Relaxed structures from a DFT study of the reaction Al(CH3CH(CH2)CH3)3* → Al(CH3CH(CH2)CH3)2* + CH3CH(CH2)CH3* on Al-terminated θ-CuAl2(001) precovered with 1.1 acac per nm²

They can include metastable forms and reference structures, such as a clean host or a free molecule. Learned potentials proposed many of the starting structures, and made any amorphous part.

A slab (Al80C10Cu30H14O4), relaxed in rev-vdW-DF2 with the first 60 atoms held:
138
Lattice="13.5152 0 0 0 13.5152 0 0 0 27.5" pbc="T T F"
Al 2.275 0.068 6
Al 5.474 0.428 6
Al 13.447 2.275 6
Al 3.131 2.635 6
Al 7.681 2.771 6
Al 10.88 3.131 6
Al 5.338 4.978 6
Al 8.537 5.338 6
Al 13.087 5.474 6
Al 2.771 5.834 6
Al 10.744 7.681 6
Al 0.428 8.041 6
Al 4.978 8.177 6
Al 8.177 8.537 6
Al 2.635 10.384 6
Al 5.834 10.744 6
Al 10.384 10.88 6
Al 0.068 11.24 6
Al 8.041 13.087 6
Al 11.24 13.447 6
Cu 0 0 7.218
Cu 9.461 1.352 7.218
Cu 5.406 2.703 7.218
Cu 1.352 4.055 7.218
Cu 10.812 5.406 7.218
Cu 6.758 6.758 7.218
Cu 2.703 8.109 7.218
Cu 12.164 9.461 7.218
Cu 8.109 10.812 7.218
Cu 4.055 12.164 7.218
Al 3.987 0.924 8.435
Al 7.186 1.284 8.435
Al 11.736 1.419 8.435
Al 1.419 1.779 8.435
Al 9.393 3.627 8.435
Al 12.591 3.987 8.435
Al 3.627 4.122 8.435
Al 6.826 4.482 8.435
Al 1.284 6.33 8.435
Al 4.482 6.69 8.435
Al 9.033 6.826 8.435
Al 12.232 7.186 8.435
Al 6.69 9.033 8.435
Al 9.889 9.393 8.435
Al 0.924 9.529 8.435
Al 4.122 9.889 8.435
Al 12.096 11.736 8.435
Al 1.779 12.096 8.435
Al 6.33 12.232 8.435
Al 9.529 12.591 8.435
Cu 0 0 9.653
Cu 9.461 1.352 9.653
Cu 5.406 2.703 9.653
Cu 1.352 4.055 9.653
Cu 10.812 5.406 9.653
Cu 6.758 6.758 9.653
Cu 2.703 8.109 9.653
Cu 12.164 9.461 9.653
Cu 8.109 10.812 9.653
Cu 4.055 12.164 9.653
Al 2.297 0.079 10.807
Al 5.506 0.414 10.79
Al 13.459 2.266 10.843
Al 3.142 2.609 10.813
Al 10.896 3.1 10.764
Al 5.286 4.998 10.761
Al 8.521 5.267 10.801
Al 13.086 5.48 10.83
Al 2.758 5.839 10.837
Al 10.701 7.698 10.753
Al 0.405 8.031 10.829
Al 5.021 8.238 10.801
Al 2.57 10.405 10.778
Al 10.357 10.879 10.817
Al 11.204 13.398 10.783
Al 7.675 2.708 10.895
Al 8.161 8.592 10.885
Al 5.868 10.802 10.894
Al 0.016 11.246 10.864
Al 8.023 13.112 10.895
Cu 9.438 1.321 12.073
Cu 5.438 2.705 12.097
Cu 10.806 5.332 12.115
Cu 8.085 10.913 12.118
Cu 4.051 12.138 12.093
Cu 0.003 13.51 12.139
Cu 1.357 4.031 12.15
Cu 6.782 6.804 12.182
Cu 2.713 8.109 12.152
Cu 12.103 9.474 12.158
Al 11.718 1.405 13.046
Al 6.864 4.489 12.984
Al 9.174 6.898 12.955
Al 4.243 9.833 12.959
Al 1.629 1.694 13.062
Al 12.581 3.89 13.085
Al 3.653 4.11 13.1
Al 1.16 6.354 13.081
Al 4.47 6.586 13.06
Al 12.165 7.193 13.102
Al 0.915 9.574 13.093
Al 11.861 11.808 13.053
Al 1.767 12.043 13.068
Al 4.168 0.863 13.17
Al 9.648 3.463 13.235
Al 9.821 9.489 13.26
Al 7.162 1.293 13.407
Al 7.056 8.965 13.4
Al 6.219 12.266 13.388
Al 9.356 12.7 13.4
O 8.109 3.866 14.219
O 5.574 9.646 14.288
O 8.366 9.262 14.725
C 7.725 2.551 14.96
C 5.843 10.972 15
O 8.947 13.392 15.026
H 3.7 11.359 15.206
H 5.726 3.315 15.425
C 9.486 0.891 15.713
C 8.972 2.154 15.67
C 8.164 10.166 15.761
C 4.604 11.268 15.831
H 11.461 0.076 15.911
C 6.629 2.942 15.94
C 7.038 10.895 15.873
H 10.236 10.562 16.147
H 9.419 2.902 16.34
H 4.728 12.227 16.357
C 10.683 0.537 16.545
H 6.335 2.056 16.524
H 6.978 3.72 16.643
H 4.432 10.476 16.582
C 9.328 10.241 16.692
H 7.008 11.588 16.718
H 11.105 1.415 17.05
H 9.544 9.253 17.13
H 10.408 13.298 17.3
H 9.143 10.958 17.501
